Relaxed structures: YPt2Ge

In YPt2Ge, one Pt atom in 16 was replaced by Al, Ni or Pd. All runs used one cell of 32 atoms, in which the atoms and the lattice relaxed.

YPt2Ge (P63/mmc), relaxed in r2SCAN+rVV10:
{"group": "P6_3/mmc", "cell": {"a": 4.327, "c": 9.078}, "sites": [["Ge", "2a", 0, 0, 0], ["Pt", "4f", "1/3", "2/3", 0.0828], ["Y", "2d", "1/3", "2/3", 0.75]]}

YPt2Ge (P63/mmc), relaxed in HSEsol:
{"group": "P6_3/mmc", "cell": {"a": 4.301, "c": 9.023}, "sites": [["Ge", "2a", 0, 0, 0], ["Pt", "4f", "1/3", "2/3", 0.5818], ["Y", "2c", "1/3", "2/3", 0.25]]}

YPt2Ge (P63/mmc), relaxed in HSE06:
{"group": "P6_3/mmc", "cell": {"a": 4.334, "c": 9.11}, "sites": [["Ge", "2a", 0, 0, 0], ["Pt", "4f", "1/3", "2/3", 0.5818], ["Y", "2c", "1/3", "2/3", 0.25]]}

Al substituting for Pt in YPt2Ge (P63/mmc), 1 in 16, relaxed in r2SCAN:
{"group": "P3m1", "cell": {"a": 8.75, "c": 9.065}, "sites": [["Al", "1a", 0, 0, 0.5834], ["Ge", "1b", "1/3", "2/3", 0.0068], ["Ge", "1b", "1/3", "2/3", 0.5], ["Ge", "3d", 0.3327, 0.1663, 0.0017], ["Ge", "3d", 0.3481, 0.1741, 0.4851], ["Pt", "1a", 0, 0, 0.8695], ["Pt", "1c", "2/3", "1/3", 0.0871], ["Pt", "1c", "2/3", "1/3", 0.4108], ["Pt", "3d", 0.1545, 0.3091, 0.4324], ["Pt", "3d", 0.1647, 0.3294, 0.0829], ["Pt", "3d", 0.5003, 0.0005, 0.5825], ["Pt", "3d", 0.5018, 0.0036, 0.9231], ["Y", "1a", 0, 0, 0.238], ["Y", "1c", "2/3", "1/3", 0.7531], ["Y", "3d", 0.0085, 0.5043, 0.2525], ["Y", "3d", 0.1767, 0.3533, 0.7569]]}

Al substituting for Pt in YPt2Ge (P63/mmc), 1 in 16, relaxed in PBEsol:
{"group": "P3m1", "cell": {"a": 8.715, "c": 8.927}, "sites": [["Al", "1a", 0, 0, 0.5844], ["Ge", "1b", "1/3", "2/3", 0.0076], ["Ge", "1b", "1/3", "2/3", 0.4992], ["Ge", "3d", 0.3324, 0.1662, 0.0011], ["Ge", "3d", 0.3465, 0.1733, 0.4865], ["Pt", "1a", 0, 0, 0.8784], ["Pt", "1c", "2/3", "1/3", 0.0869], ["Pt", "1c", "2/3", "1/3", 0.4112], ["Pt", "3d", 0.1571, 0.3143, 0.4277], ["Pt", "3d", 0.1651, 0.3303, 0.0842], ["Pt", "3d", 0.5001, 0.0001, 0.5847], ["Pt", "3d", 0.5014, 0.0029, 0.921], ["Y", "1a", 0, 0, 0.2391], ["Y", "1c", "2/3", "1/3", 0.752], ["Y", "3d", 0.0063, 0.5031, 0.2523], ["Y", "3d", 0.1756, 0.3511, 0.7563]]}

Al substituting for Pt in YPt2Ge (P63/mmc), 1 in 16, relaxed in r2SCAN+rVV10:
{"group": "P3m1", "cell": {"a": 8.722, "c": 9.004}, "sites": [["Al", "1a", 0, 0, 0.5835], ["Ge", "1b", "1/3", "2/3", 0.0064], ["Ge", "1b", "1/3", "2/3", 0.4998], ["Ge", "3d", 0.3328, 0.1664, 0.0014], ["Ge", "3d", 0.3472, 0.1736, 0.4859], ["Pt", "1a", 0, 0, 0.8734], ["Pt", "1c", "2/3", "1/3", 0.087], ["Pt", "1c", "2/3", "1/3", 0.4113], ["Pt", "3d", 0.1557, 0.3114, 0.4302], ["Pt", "3d", 0.1648, 0.3296, 0.0833], ["Pt", "3d", 0.5002, 0.0005, 0.5835], ["Pt", "3d", 0.5016, 0.0033, 0.9224], ["Y", "1a", 0, 0, 0.2385], ["Y", "1c", "2/3", "1/3", 0.7526], ["Y", "3d", 0.0074, 0.5037, 0.2526], ["Y", "3d", 0.176, 0.3521, 0.7566]]}

Al substituting for Pt in YPt2Ge (P63/mmc), 1 in 16, relaxed in HSEsol:
{"group": "P3m1", "cell": {"a": 8.669, "c": 8.937}, "sites": [["Al", "1a", 0, 0, 0.5847], ["Ge", "1b", "1/3", "2/3", 0.0061], ["Ge", "1b", "1/3", "2/3", 0.5027], ["Ge", "3d", 0.3335, 0.1667, 0.0015], ["Ge", "3d", 0.3468, 0.1734, 0.484], ["Pt", "1a", 0, 0, 0.881], ["Pt", "1c", "2/3", "1/3", 0.086], ["Pt", "1c", "2/3", "1/3", 0.4129], ["Pt", "3d", 0.1568, 0.3135, 0.4296], ["Pt", "3d", 0.1649, 0.3298, 0.0823], ["Pt", "3d", 0.5002, 0.0004, 0.5829], ["Pt", "3d", 0.5012, 0.0024, 0.9226], ["Y", "1a", 0, 0, 0.2394], ["Y", "1c", "2/3", "1/3", 0.7523], ["Y", "3d", 0.0065, 0.5032, 0.2522], ["Y", "3d", 0.1755, 0.351, 0.7564]]}

Al substituting for Pt in YPt2Ge (P63/mmc), 1 in 16, relaxed in HSE06:
{"group": "P3m1", "cell": {"a": 8.738, "c": 9.015}, "sites": [["Al", "1a", 0, 0, 0.5844], ["Ge", "1b", "1/3", "2/3", 0.0062], ["Ge", "1b", "1/3", "2/3", 0.5035], ["Ge", "3d", 0.3334, 0.1667, 0.0019], ["Ge", "3d", 0.3476, 0.1738, 0.4834], ["Pt", "1a", 0, 0, 0.8776], ["Pt", "1c", "2/3", "1/3", 0.0858], ["Pt", "1c", "2/3", "1/3", 0.4127], ["Pt", "3d", 0.1556, 0.3113, 0.431], ["Pt", "3d", 0.1649, 0.3297, 0.0823], ["Pt", "3d", 0.5, 0, 0.5825], ["Pt", "3d", 0.5013, 0.0027, 0.923], ["Y", "1a", 0, 0, 0.2386], ["Y", "1c", "2/3", "1/3", 0.7524], ["Y", "3d", 0.0071, 0.5035, 0.2521], ["Y", "3d", 0.1758, 0.3517, 0.7567]]}

Ni substituting for Pt in YPt2Ge (P63/mmc), 1 in 16, relaxed in r2SCAN:
{"group": "P3m1", "cell": {"a": 8.656, "c": 9.113}, "sites": [["Ge", "1b", "1/3", "2/3", 0.4999], ["Ge", "1b", "1/3", "2/3", 0.9989], ["Ge", "3d", 0.3266, 0.1633, 0.5027], ["Ge", "3d", 0.3334, 0.1667, 0.9994], ["Ni", "1a", 0, 0, 0.5684], ["Pt", "1a", 0, 0, 0.9129], ["Pt", "1c", "2/3", "1/3", 0.0834], ["Pt", "1c", "2/3", "1/3", 0.4203], ["Pt", "3d", 0.0009, 0.5005, 0.9167], ["Pt", "3d", 0.1646, 0.3291, 0.42], ["Pt", "3d", 0.1667, 0.3333, 0.0827], ["Pt", "3d", 0.5001, 0.0003, 0.5838], ["Y", "1a", 0, 0, 0.2495], ["Y", "1c", "2/3", "1/3", 0.7505], ["Y", "3d", 0.1645, 0.329, 0.749], ["Y", "3d", 0.5003, 0.0006, 0.2511]]}

Ni substituting for Pt in YPt2Ge (P63/mmc), 1 in 16, relaxed in PBEsol:
{"group": "P3m1", "cell": {"a": 8.624, "c": 8.988}, "sites": [["Ge", "1b", "1/3", "2/3", 0.4997], ["Ge", "1b", "1/3", "2/3", 0.999], ["Ge", "3d", 0.3265, 0.1633, 0.5032], ["Ge", "3d", 0.3334, 0.1667, 0.9993], ["Ni", "1a", 0, 0, 0.5712], ["Pt", "1a", 0, 0, 0.9126], ["Pt", "1c", "2/3", "1/3", 0.0842], ["Pt", "1c", "2/3", "1/3", 0.4192], ["Pt", "3d", 0.001, 0.5005, 0.9159], ["Pt", "3d", 0.1649, 0.3297, 0.4186], ["Pt", "3d", 0.1666, 0.3333, 0.0835], ["Pt", "3d", 0.5002, 0.0003, 0.5844], ["Y", "1a", 0, 0, 0.25], ["Y", "1c", "2/3", "1/3", 0.7503], ["Y", "3d", 0.1644, 0.3288, 0.7487], ["Y", "3d", 0.5003, 0.0006, 0.251]]}

Ni substituting for Pt in YPt2Ge (P63/mmc), 1 in 16, relaxed in r2SCAN+rVV10:
{"group": "P3m1", "cell": {"a": 8.629, "c": 9.064}, "sites": [["Ge", "1b", "1/3", "2/3", 0.4998], ["Ge", "1b", "1/3", "2/3", 0.9988], ["Ge", "3d", 0.3266, 0.1633, 0.5028], ["Ge", "3d", 0.3334, 0.1667, 0.9994], ["Ni", "1a", 0, 0, 0.5694], ["Pt", "1a", 0, 0, 0.9128], ["Pt", "1c", "2/3", "1/3", 0.0836], ["Pt", "1c", "2/3", "1/3", 0.42], ["Pt", "3d", 0.001, 0.5005, 0.9165], ["Pt", "3d", 0.1646, 0.3293, 0.4196], ["Pt", "3d", 0.1666, 0.3333, 0.0829], ["Pt", "3d", 0.5001, 0.0003, 0.5839], ["Y", "1a", 0, 0, 0.2497], ["Y", "1c", "2/3", "1/3", 0.7505], ["Y", "3d", 0.1644, 0.3288, 0.7489], ["Y", "3d", 0.5003, 0.0006, 0.251]]}

Ni substituting for Pt in YPt2Ge (P63/mmc), 1 in 16, relaxed in HSEsol:
{"group": "P3m1", "cell": {"a": 8.575, "c": 9.013}, "sites": [["Ge", "1b", "1/3", "2/3", 0.501], ["Ge", "1b", "1/3", "2/3", 0.9988], ["Ge", "3d", 0.3276, 0.1638, 0.5012], ["Ge", "3d", 0.3335, 0.1668, 0.9993], ["Ni", "1a", 0, 0, 0.5673], ["Pt", "1a", 0, 0, 0.9165], ["Pt", "1c", "2/3", "1/3", 0.0822], ["Pt", "1c", "2/3", "1/3", 0.4204], ["Pt", "3d", 0.001, 0.5005, 0.9174], ["Pt", "3d", 0.1649, 0.3298, 0.4208], ["Pt", "3d", 0.1667, 0.3334, 0.0822], ["Pt", "3d", 0.5002, 0.0004, 0.583], ["Y", "1a", 0, 0, 0.2512], ["Y", "1c", "2/3", "1/3", 0.7502], ["Y", "3d", 0.1641, 0.3282, 0.7491], ["Y", "3d", 0.5001, 0.0002, 0.251]]}

Ni substituting for Pt in YPt2Ge (P63/mmc), 1 in 16, relaxed in HSE06:
{"group": "P3m1", "cell": {"a": 8.642, "c": 9.1}, "sites": [["Ge", "1b", "1/3", "2/3", 0.501], ["Ge", "1b", "1/3", "2/3", 0.999], ["Ge", "3d", 0.3278, 0.1639, 0.501], ["Ge", "3d", 0.3334, 0.1667, 0.9993], ["Ni", "1a", 0, 0, 0.567], ["Pt", "1a", 0, 0, 0.9161], ["Pt", "1c", "2/3", "1/3", 0.0821], ["Pt", "1c", "2/3", "1/3", 0.4206], ["Pt", "3d", 0.001, 0.5005, 0.9176], ["Pt", "3d", 0.1648, 0.3296, 0.421], ["Pt", "3d", 0.1667, 0.3334, 0.0821], ["Pt", "3d", 0.5002, 0.0004, 0.583], ["Y", "1a", 0, 0, 0.2509], ["Y", "1c", "2/3", "1/3", 0.7503], ["Y", "3d", 0.1643, 0.3285, 0.7493], ["Y", "3d", 0.5001, 0.0003, 0.251]]}

Pd substituting for Pt in YPt2Ge (P63/mmc), 1 in 16, relaxed in r2SCAN:
{"group": "P3m1", "cell": {"a": 8.682, "c": 9.126}, "sites": [["Ge", "1b", "1/3", "2/3", 0.0009], ["Ge", "1b", "1/3", "2/3", 0.5025], ["Ge", "3d", 0.3327, 0.1663, 0.9991], ["Ge", "3d", 0.3347, 0.1674, 0.4965], ["Pd", "1a", 0, 0, 0.582], ["Pt", "1a", 0, 0, 0.9158], ["Pt", "1c", "2/3", "1/3", 0.0823], ["Pt", "1c", "2/3", "1/3", 0.4186], ["Pt", "3d", 0.0001, 0.5001, 0.583], ["Pt", "3d", 0.0002, 0.5001, 0.9174], ["Pt", "3d", 0.1659, 0.3318, 0.4186], ["Pt", "3d", 0.1666, 0.3333, 0.0832], ["Y", "1a", 0, 0, 0.2508], ["Y", "1c", "2/3", "1/3", 0.7504], ["Y", "3d", 0.0004, 0.5002, 0.2501], ["Y", "3d", 0.1669, 0.3337, 0.7511]]}

Pd substituting for Pt in YPt2Ge (P63/mmc), 1 in 16, relaxed in PBEsol:
{"group": "P3m1", "cell": {"a": 8.649, "c": 9.003}, "sites": [["Ge", "1b", "1/3", "2/3", 0.0012], ["Ge", "1b", "1/3", "2/3", 0.5014], ["Ge", "3d", 0.3328, 0.1664, 0.9991], ["Ge", "3d", 0.3339, 0.167, 0.4973], ["Pd", "1a", 0, 0, 0.5823], ["Pt", "1a", 0, 0, 0.9156], ["Pt", "1c", "2/3", "1/3", 0.0832], ["Pt", "1c", "2/3", "1/3", 0.4176], ["Pt", "3d", 0.0002, 0.5001, 0.9166], ["Pt", "3d", 0.1661, 0.3323, 0.4177], ["Pt", "3d", 0.1666, 0.3333, 0.0839], ["Pt", "3d", 0.5, 0.0001, 0.5838], ["Y", "1a", 0, 0, 0.2506], ["Y", "1c", "2/3", "1/3", 0.7503], ["Y", "3d", 0.0002, 0.5001, 0.2501], ["Y", "3d", 0.1668, 0.3337, 0.7508]]}

Pd substituting for Pt in YPt2Ge (P63/mmc), 1 in 16, relaxed in r2SCAN+rVV10:
{"group": "P3m1", "cell": {"a": 8.654, "c": 9.077}, "sites": [["Ge", "1b", "1/3", "2/3", 0.0009], ["Ge", "1b", "1/3", "2/3", 0.5021], ["Ge", "3d", 0.3327, 0.1664, 0.9991], ["Ge", "3d", 0.3345, 0.1673, 0.4967], ["Pd", "1a", 0, 0, 0.5822], ["Pt", "1a", 0, 0, 0.9158], ["Pt", "1c", "2/3", "1/3", 0.0826], ["Pt", "1c", "2/3", "1/3", 0.4183], ["Pt", "3d", 0, 0.5, 0.5832], ["Pt", "3d", 0.0002, 0.5001, 0.9172], ["Pt", "3d", 0.166, 0.332, 0.4184], ["Pt", "3d", 0.1666, 0.3332, 0.0834], ["Y", "1a", 0, 0, 0.2508], ["Y", "1c", "2/3", "1/3", 0.7504], ["Y", "3d", 0.0004, 0.5002, 0.2501], ["Y", "3d", 0.1668, 0.3336, 0.751]]}

Pd substituting for Pt in YPt2Ge (P63/mmc), 1 in 16, relaxed in HSEsol:
{"group": "P3m1", "cell": {"a": 8.601, "c": 9.023}, "sites": [["Ge", "1b", "1/3", "2/3", 0.0011], ["Ge", "1b", "1/3", "2/3", 0.5034], ["Ge", "3d", 0.3328, 0.1664, 0.999], ["Ge", "3d", 0.3347, 0.1674, 0.4958], ["Pd", "1a", 0, 0, 0.5815], ["Pt", "1a", 0, 0, 0.9182], ["Pt", "1c", "2/3", "1/3", 0.0814], ["Pt", "1c", "2/3", "1/3", 0.4191], ["Pt", "3d", 0.0001, 0.5, 0.5821], ["Pt", "3d", 0.0003, 0.5002, 0.9182], ["Pt", "3d", 0.1661, 0.3322, 0.4193], ["Pt", "3d", 0.1667, 0.3334, 0.0825], ["Y", "1a", 0, 0, 0.2514], ["Y", "1c", "2/3", "1/3", 0.7501], ["Y", "3d", 0.0005, 0.5002, 0.25], ["Y", "3d", 0.1666, 0.3332, 0.751]]}

Pd substituting for Pt in YPt2Ge (P63/mmc), 1 in 16, relaxed in HSE06:
{"group": "P3m1", "cell": {"a": 8.668, "c": 9.111}, "sites": [["Ge", "1b", "1/3", "2/3", 0.0014], ["Ge", "1b", "1/3", "2/3", 0.5035], ["Ge", "3d", 0.3326, 0.1663, 0.9989], ["Ge", "3d", 0.3351, 0.1675, 0.4956], ["Pd", "1a", 0, 0, 0.5818], ["Pt", "1a", 0, 0, 0.918], ["Pt", "1c", "2/3", "1/3", 0.0814], ["Pt", "1c", "2/3", "1/3", 0.4193], ["Pt", "3d", 0.0002, 0.5001, 0.582], ["Pt", "3d", 0.0002, 0.5001, 0.9183], ["Pt", "3d", 0.166, 0.3321, 0.4193], ["Pt", "3d", 0.1667, 0.3335, 0.0824], ["Y", "1a", 0, 0, 0.2512], ["Y", "1c", "2/3", "1/3", 0.7502], ["Y", "3d", 0.0005, 0.5003, 0.25], ["Y", "3d", 0.1668, 0.3336, 0.7512]]}
